Relaxed structures: Ni6Zn2C

One point defect at a time was put into Ni6Zn2C: Ni vacancy; Zn vacancy; Ni-on-Zn antisite. The perfect cell has 36 atoms. Its lattice was held, and the atoms relaxed.

A neutral Ni vacancy in Ni6Zn2C (Fm-3m), 36-atom cell, relaxed in r2SCAN:
{"group": "P4mm", "cell": {"a": 7.226, "c": 7.226}, "sites": [["C", "1a", 0, 0, 0.0008], ["C", "1b", 0.5, 0.5, 0.9989], ["C", "2c", 0, 0.5, 0.5], ["Ni", "1a", 0, 0, 0.2568], ["Ni", "1a", 0, 0, 0.7438], ["Ni", "1b", 0.5, 0.5, 0.7409], ["Ni", "2c", 0, 0.5, 0.243], ["Ni", "2c", 0, 0.5, 0.7567], ["Ni", "4e", 0, 0.2436, 0.4982], ["Ni", "4e", 0, 0.2575, 0.0017], ["Ni", "4f", 0.2473, 0.5, 0.0008], ["Ni", "4f", 0.2576, 0.5, 0.5002], ["Zn", "4d", 0.2493, 0.2493, 0.7498], ["Zn", "4d", 0.256, 0.256, 0.2499]]}

A neutral Ni vacancy in Ni6Zn2C (Fm-3m), 36-atom cell, relaxed in PBEsol:
{"group": "P4mm", "cell": {"a": 7.206, "c": 7.206}, "sites": [["C", "1a", 0, 0, 0.0004], ["C", "1b", 0.5, 0.5, 0.0011], ["C", "2c", 0, 0.5, 0.4998], ["Ni", "1a", 0, 0, 0.2566], ["Ni", "1a", 0, 0, 0.7434], ["Ni", "1b", 0.5, 0.5, 0.742], ["Ni", "2c", 0, 0.5, 0.2429], ["Ni", "2c", 0, 0.5, 0.7566], ["Ni", "4e", 0, 0.2435, 0.4979], ["Ni", "4e", 0, 0.2575, 0.0017], ["Ni", "4f", 0.2468, 0.5, 0.0006], ["Ni", "4f", 0.2578, 0.5, 0.5006], ["Zn", "4d", 0.2492, 0.2492, 0.7497], ["Zn", "4d", 0.2562, 0.2562, 0.2498]]}

A neutral Zn vacancy in Ni6Zn2C (Fm-3m), 36-atom cell, relaxed in r2SCAN:
{"group": "P-43m", "cell": {"a": 7.226}, "sites": [["C", "4e", 0.2539, 0.2539, 0.2539], ["Ni", "12i", 0.0052, 0.2502, 0.7498], ["Ni", "12i", 0.2512, 0.2512, 0.5089], ["Zn", "1a", 0, 0, 0], ["Zn", "3c", 0, 0.5, 0.5], ["Zn", "3d", 0, 0, 0.5]]}

A neutral Zn vacancy in Ni6Zn2C (Fm-3m), 36-atom cell, relaxed in PBEsol:
{"group": "P-43m", "cell": {"a": 7.206}, "sites": [["C", "4e", 0.2533, 0.2533, 0.2533], ["Ni", "12i", 0.0055, 0.2502, 0.7498], ["Ni", "12i", 0.2515, 0.2515, 0.5086], ["Zn", "1a", 0, 0, 0], ["Zn", "3c", 0, 0.5, 0.5], ["Zn", "3d", 0, 0, 0.5]]}

A neutral Ni-on-Zn antisite in Ni6Zn2C (Fm-3m), 36-atom cell, spin-polarized, relaxed in r2SCAN:
{"group": "P-43m", "cell": {"a": 7.226}, "sites": [["C", "4e", 0.25, 0.25, 0.25], ["Ni", "1b", 0.5, 0.5, 0.5], ["Ni", "12i", 0.0066, 0.2504, 0.7496], ["Ni", "12i", 0.2519, 0.2519, 0.5067], ["Zn", "1a", 0, 0, 0], ["Zn", "3c", 0, 0.5, 0.5], ["Zn", "3d", 0, 0, 0.5]]}

A neutral Ni-on-Zn antisite in Ni6Zn2C (Fm-3m), 36-atom cell, spin-polarized, relaxed in PBEsol:
{"group": "P-43m", "cell": {"a": 7.206}, "sites": [["C", "4e", 0.2503, 0.2503, 0.2503], ["Ni", "1b", 0.5, 0.5, 0.5], ["Ni", "12i", 0.0066, 0.2504, 0.7496], ["Ni", "12i", 0.2521, 0.2521, 0.5069], ["Zn", "1a", 0, 0, 0], ["Zn", "3c", 0, 0.5, 0.5], ["Zn", "3d", 0, 0, 0.5]]}
